Relaxed structures: LaSi on AlSb(001)

The contact is strained to fit the semiconductor's face, in one or more orientations, and the learned potential PET-MAD chose the terminations. DFT then relaxed each cell, with the semiconductor's middle held.

A periodic cell with two interfaces (Al32La26Sb36Si18), relaxed in r2SCAN:
112
Lattice="4.3701 4.3701 0 -8.7402 8.7402 0 -2.0826 -2.2888 41.7564" pbc="T T T"
Al -2.185 2.185 0.772
Al 2.185 2.185 0.772
Al -6.555 6.555 0.772
Al -2.185 6.555 0.772
Sb -2.185 4.37 2.318
Sb 2.185 4.37 2.318
Sb -6.555 8.74 2.318
Sb -2.185 8.74 2.318
Al 0 0 3.863
Al -4.37 4.37 3.863
Al 0 4.37 3.863
Al -4.37 8.74 3.863
Sb 0 2.185 5.408
Sb -4.37 6.555 5.408
Sb 0 6.555 5.408
Sb -4.37 10.925 5.408
Al -2.216 2.13 6.928
Al -6.54 6.404 6.925
Al -6.506 10.907 6.911
Al -2.217 6.6 7.009
Sb -6.608 8.614 8.296
Sb -2.267 4.352 8.475
Sb 2.163 4.371 8.584
Sb -2.071 8.742 8.707
La 0.185 1.918 9.667
Al -0.127 5.422 9.779
Al -4.521 8.552 9.865
Al -4.14 3.813 10.399
Sb -4.111 6.565 11.541
Sb -5.715 10.373 11.669
Sb -8.045 8.205 11.814
Sb -0.901 3.816 11.908
La -2.324 9.183 12.477
La 1.228 5.937 12.83
La -2.771 5.215 14.03
La 0.479 2.019 14.136
Al -4.779 11.601 14.133
La -5.75 8.023 14.2
Si -0.444 7.302 15.179
Si -3.368 9.872 15.301
Si 2.404 4.479 15.357
Si -2.393 2.593 15.797
Si -5.341 5.323 15.768
Si -8.157 8.548 16.139
La -0.195 4.69 17.033
La -3.113 7.467 17.064
La -5.96 10.565 17.151
La -3.84 3.932 18.241
La -0.983 1.081 18.33
La -6.765 6.807 18.279
Si 1.244 3.238 19.526
Si -1.621 6.113 19.493
Si -4.56 8.995 19.501
Si -4.134 6.524 20.033
Si -1.214 3.675 20.061
Si -7.064 9.48 20.05
La -3.375 1.486 21.292
La -6.303 4.345 21.255
La -9.231 7.306 21.267
La -5.592 8.008 22.434
La 0.266 2.247 22.508
La -2.66 5.091 22.484
Si -7.797 5.815 23.639
Si -4.833 2.852 23.718
Si -1.936 0.073 23.751
Si -5.33 5.363 24.215
Si -8.191 8.348 24.239
Si -2.344 2.495 24.339
La -3.135 7.498 25.315
La -6.046 10.545 25.363
La -0.17 4.715 25.649
La -6.799 6.831 26.53
La -0.801 0.968 26.694
La -3.968 3.951 26.66
Sb -4.561 9.009 27.766
Sb -1.762 6.345 28.03
Sb 1.605 3.143 28.221
Al -4.554 6.353 28.664
Sb -1.769 3.015 28.799
Al -8.902 7.182 28.856
Al -3.787 4.083 29.976
La -6.733 4.406 30.125
La -6.565 8.834 30.247
Al 0.149 4.075 30.27
Sb -4.322 6.475 31.565
Sb -8.721 6.602 31.63
Sb -4.279 2.022 31.653
Sb 0.103 1.956 31.839
Al -2.114 6.413 33.207
Al -6.516 6.473 33.216
Al -2.1 2.085 33.273
Al 2.257 2.165 33.331
Sb -6.461 4.261 34.747
Sb -2.1 4.275 34.799
Sb -6.433 8.646 34.794
Sb -2.082 -0.054 34.857
Al -4.268 4.266 36.349
Al 0.102 4.266 36.349
Al -8.638 8.637 36.349
Al -4.268 8.636 36.349
Sb -4.268 2.081 37.894
Sb 0.102 2.081 37.894
Sb -8.638 6.451 37.894
Sb -4.268 6.451 37.894
Al -2.083 2.081 39.439
Al -6.453 6.451 39.439
Al -2.083 6.451 39.439
Al -6.453 10.822 39.439
Sb -2.083 -0.104 40.984
Sb -6.453 4.266 40.984
Sb -2.083 4.266 40.984
Sb -6.453 8.636 40.984
